Relaxed crystal structures

GeV2Se5 (R-3m), relaxed in r2SCAN+rVV10:
{"group": "R-3m", "cell": {"a": 3.607, "c": 46.137}, "sites": [["Ge", "3a", 0, 0, 0], ["V", "6c", 0, 0, 0.2038], ["Se", "3b", 0, 0, 0.5], ["Se", "6c", 0, 0, 0.1008], ["Se", "6c", 0, 0, 0.3011]]}

GeV2Se5 (C2/m), relaxed in r2SCAN+rVV10:
{"group": "C2/m", "cell": {"a": 6.212, "b": 17.828, "c": 6.419, "beta": 89.81}, "sites": [["Ge", "4i", -0.0023, 0, 0.1822], ["V", "4g", 0, 0.2157, 0], ["V", "4g", 0, 0.3927, 0], ["Se", "4i", 0.369, 0, 0.251], ["Se", "8j", 0.3241, 0.1987, 0.2385], ["Se", "8j", 0.3179, 0.3865, 0.2555]]}

GeV2Se5 (P-1), relaxed in r2SCAN+rVV10:
{"group": "P-1", "cell": {"a": 9.55, "b": 10.51, "c": 7.309, "alpha": 90.3, "beta": 101.19, "gamma": 104.99}, "sites": [["V", "2i", 0.2995, 0.7019, 0.4664], ["V", "2i", 0.315, 0.7044, 0.9456], ["V", "2i", 0.0743, 0.39, 0.6329], ["V", "2i", 0.0943, 0.9178, 0.1376], ["Ge", "2i", 0.3018, 0.073, 0.7019], ["Ge", "2i", 0.2904, 0.3381, 0.1894], ["Se", "2i", 0.0788, 0.1508, 0.1703], ["Se", "2i", 0.1155, 0.6786, 0.1595], ["Se", "2i", 0.2976, 0.4574, 0.9165], ["Se", "2i", 0.3082, 0.9469, 0.9697], ["Se", "2i", 0.0841, 0.1498, 0.6474], ["Se", "2i", 0.1032, 0.639, 0.666], ["Se", "2i", 0.2995, 0.4571, 0.4711], ["Se", "2i", 0.3042, 0.9455, 0.4345], ["Se", "2i", 0.4904, 0.2315, 0.2457], ["Se", "2i", 0.5055, 0.2702, 0.7466]]}

GeV2Se5 (P21/m), relaxed in r2SCAN+rVV10:
{"group": "P2_1/m", "cell": {"a": 6.605, "b": 3.595, "c": 14.664, "beta": 95.63}, "sites": [["V", "2e", 0.9561, 0.25, 0.0904], ["V", "2e", 0.8715, 0.75, 0.2713], ["Ge", "2e", 0.7501, 0.25, 0.4763], ["Se", "2e", 0.7552, 0.75, 0.0009], ["Se", "2e", 0.6676, 0.25, 0.1907], ["Se", "2e", 0.569, 0.75, 0.3841], ["Se", "2e", 0.044, 0.25, 0.3809], ["Se", "2e", 0.1576, 0.75, 0.1869]]}

GeV2Se5 (Pm), relaxed in r2SCAN+rVV10:
{"group": "Pm", "cell": {"a": 5.707, "b": 3.553, "c": 17.79, "beta": 84.39}, "sites": [["Ge", "1a", 0.974, 0, 0.078], ["Ge", "1b", 0.5228, 0.5, 0.9252], ["Se", "1b", 0.2829, 0.5, 0.0582], ["Se", "1a", 0.8198, 0, 0.9444], ["Se", "1a", 0.1578, 0, 0.2475], ["Se", "1b", 0.6574, 0.5, 0.2465], ["V", "1a", 0.7937, 0, 0.3335], ["V", "1b", 0.2949, 0.5, 0.3338], ["Se", "1a", 0.4321, 0, 0.4197], ["Se", "1b", -0.068, 0.5, 0.4195], ["Se", "1a", 0.0354, 0, 0.5911], ["Se", "1b", 0.5351, 0.5, 0.5909], ["V", "1a", 0.6721, 0, 0.6771], ["V", "1b", 0.1745, 0.5, 0.6772], ["Se", "1a", 0.3099, 0, 0.7644], ["Se", "1b", 0.8096, 0.5, 0.7625]]}

GeV2Se5 (Pm), relaxed in r2SCAN+rVV10:
{"group": "Pm", "cell": {"a": 6.228, "b": 3.637, "c": 31.902, "beta": 92.14}, "sites": [["V", "1a", 0.283, 0, 0.997], ["V", "1b", 0.7077, 0.5, 0.0019], ["V", "1a", 0.2461, 0, 0.0937], ["V", "1b", 0.745, 0.5, 0.905], ["V", "1a", 0.2186, 0, 0.1884], ["V", "1b", 0.7686, 0.5, 0.8109], ["V", "1b", 0.7893, 0.5, 0.1844], ["V", "1a", 0.1993, 0, 0.8134], ["Se", "1a", 0.5868, 0, 0.0499], ["Se", "1b", 0.4042, 0.5, 0.9491], ["Se", "1b", 0.0873, 0.5, 0.0414], ["Se", "1a", 0.9036, 0, 0.9575], ["Se", "1a", 0.9138, 0, 0.1358], ["Se", "1b", 0.0764, 0.5, 0.8625], ["Se", "1b", 0.4115, 0.5, 0.1402], ["Se", "1a", 0.5772, 0, 0.8587], ["Se", "1a", 0.596, 0, 0.2222], ["Se", "1b", 0.3932, 0.5, 0.7758], ["Se", "1b", 0.0934, 0.5, 0.2352], ["Se", "1a", 0.8919, 0, 0.7639], ["Se", "1b", 0.5751, 0.5, 0.3136], ["Se", "1a", 1.0692, 0, 0.3482], ["Ge", "1a", 0.4505, 0, 0.3542], ["Se", "1a", 0.5839, 0, 0.4243], ["Ge", "1a", 0.9623, 0, 0.4181], ["Se", "1b", 1.1031, 0.5, 0.4588], ["Se", "1b", 0.6179, 0.5, 0.5325], ["Se", "1a", 1.111, 0, 0.5663], ["Ge", "1a", 0.4916, 0, 0.5731], ["Se", "1a", 0.6257, 0, 0.6431], ["Ge", "1a", 1.0037, 0, 0.6363], ["Se", "1b", 0.1478, 0.5, 0.6764]]}

GeV2Se5 (Pm), relaxed in r2SCAN+rVV10:
{"group": "Pm", "cell": {"a": 6.225, "b": 3.638, "c": 63.312, "beta": 89.7}, "sites": [["V", "1a", 0.284, 0, 0.9984], ["V", "1b", 0.7082, 0.5, 0.0009], ["V", "1a", 0.2259, 0, 0.0471], ["V", "1b", 0.766, 0.5, 0.9522], ["V", "1a", 0.1802, 0, 0.0947], ["V", "1b", 0.8134, 0.5, 0.9045], ["V", "1b", 0.7484, 0.5, 0.0928], ["V", "1a", 0.2421, 0, 0.9064], ["V", "1b", 0.7478, 0.5, 0.2767], ["V", "1a", 0.1723, 0, 0.2792], ["V", "1b", 0.6903, 0.5, 0.3254], ["V", "1a", 0.2303, 0, 0.2305], ["V", "1b", 0.642, 0.5, 0.3731], ["V", "1a", 0.2761, 0, 0.183], ["V", "1a", 0.2135, 0, 0.3711], ["V", "1b", 0.7078, 0.5, 0.1848], ["Se", "1a", 0.5765, 0, 0.025], ["Se", "1b", 0.4158, 0.5, 0.9743], ["Se", "1b", 0.0788, 0.5, 0.0208], ["Se", "1a", 0.9134, 0, 0.9785], ["Se", "1a", 0.8846, 0, 0.0684], ["Se", "1b", 0.1074, 0.5, 0.931], ["Se", "1b", 0.3824, 0.5, 0.0705], ["Se", "1a", 0.6103, 0, 0.9288], ["Se", "1a", 0.5484, 0, 0.1123], ["Se", "1b", 0.4438, 0.5, 0.8874], ["Se", "1b", 0.0433, 0.5, 0.1179], ["Se", "1a", 0.9486, 0, 0.8809], ["Se", "1b", 0.0404, 0.5, 0.3034], ["Se", "1a", 0.8797, 0, 0.2526], ["Se", "1a", 0.5427, 0, 0.2991], ["Se", "1b", 0.3774, 0.5, 0.2568], ["Se", "1b", 0.3486, 0.5, 0.3466], ["Se", "1a", 0.5716, 0, 0.2093], ["Se", "1a", 0.8454, 0, 0.3489], ["Se", "1b", 0.0738, 0.5, 0.2071], ["Se", "1b", 0.012, 0.5, 0.3901], ["Se", "1a", 0.9078, 0, 0.1653], ["Se", "1a", 0.5067, 0, 0.3967], ["Se", "1b", 0.413, 0.5, 0.1597], ["Se", "1a", 0.9714, 0, 0.4361], ["Se", "1b", 0.4578, 0.5, 0.4536], ["Ge", "1b", 0.838, 0.5, 0.4566], ["Se", "1b", 0.956, 0.5, 0.4919], ["Ge", "1b", 0.3358, 0.5, 0.4888], ["Se", "1a", 0.4679, 0, 0.5093], ["Se", "1a", 0.9659, 0, 0.5462], ["Se", "1b", 0.453, 0.5, 0.564], ["Ge", "1b", 0.833, 0.5, 0.5667], ["Se", "1b", 0.9511, 0.5, 0.6019], ["Ge", "1b", 0.3313, 0.5, 0.5992], ["Se", "1a", 0.4621, 0, 0.6198], ["Se", "1a", 0.9602, 0, 0.6565], ["Se", "1b", 0.4473, 0.5, 0.6744], ["Ge", "1b", 0.8272, 0.5, 0.6771], ["Se", "1b", 0.9452, 0.5, 0.7123], ["Ge", "1b", 0.3255, 0.5, 0.7096], ["Se", "1a", 0.4563, 0, 0.7301], ["Se", "1a", 0.9543, 0, 0.767], ["Se", "1b", 0.4408, 0.5, 0.7844], ["Ge", "1b", 0.8204, 0.5, 0.7875], ["Se", "1b", 0.9385, 0.5, 0.8227], ["Ge", "1b", 0.3193, 0.5, 0.8197], ["Se", "1a", 0.4476, 0, 0.8403]]}

GeV2Se5 (P-1), relaxed in r2SCAN+rVV10:
{"group": "P-1", "cell": {"a": 6.206, "b": 9.48, "c": 7.242, "alpha": 62.7, "beta": 91.1, "gamma": 109.99}, "sites": [["Ge", "2i", 0.97, 0.9273, 0.1838], ["V", "2i", 0.1929, 0.4235, -0.0072], ["V", "2i", 0.3712, 0.7761, 0.0005], ["Se", "2i", 0.3305, 0.9028, 0.2475], ["Se", "2i", 0.4826, 0.3072, 0.2304], ["Se", "2i", 0.0812, 0.4999, 0.2523], ["Se", "2i", 0.6604, 0.672, 0.2548], ["Se", "2i", 0.8872, 0.1215, 0.2649]]}

GeV2Se5 (P-1), relaxed in r2SCAN+rVV10:
{"group": "P-1", "cell": {"a": 3.626, "b": 6.216, "c": 31.961, "alpha": 96.21, "beta": 89.98, "gamma": 89.67}, "sites": [["Ge", "2i", 0.2538, 0.8347, 0.4213], ["Ge", "2i", 0.2546, 0.297, 0.3553], ["V", "2i", 0.2409, 0.1584, 0.8144], ["V", "2i", 0.2601, 0.4185, 0.1896], ["V", "2i", 0.2625, 0.2135, 0.9978], ["V", "2i", 0.2629, 0.3133, 0.093], ["Se", "2i", 0.2384, 0.8138, 0.8583], ["Se", "2i", 0.2413, 0.4242, 0.7632], ["Se", "2i", 0.2426, 0.5594, 0.9573], ["Se", "2i", 0.2438, 0.8551, 0.686], ["Se", "2i", 0.2438, 0.9463, 0.0504], ["Se", "2i", 0.2454, 0.2703, 0.5371], ["Se", "2i", 0.2525, 0.2183, 0.4257], ["Se", "2i", 0.2526, 0.6766, 0.3511], ["Se", "2i", 0.2578, 0.0644, 0.223], ["Se", "2i", 0.2601, 0.6801, 0.1364]]}

GeV2Se5 (P21/m), relaxed in r2SCAN+rVV10:
{"group": "P2_1/m", "cell": {"a": 6.447, "b": 3.686, "c": 15.212, "beta": 98.74}, "sites": [["Ge", "2e", 0.1956, 0.25, 0.238], ["V", "2e", 0.5874, 0.25, 0.5808], ["V", "2e", 0.6983, 0.25, 0.0006], ["Se", "2e", 0.1116, 0.25, 0.0796], ["Se", "2e", 0.2401, 0.25, 0.4971], ["Se", "2e", 0.3786, 0.25, 0.8953], ["Se", "2e", 0.5358, 0.25, 0.3136], ["Se", "2e", 0.9643, 0.25, 0.6954]]}
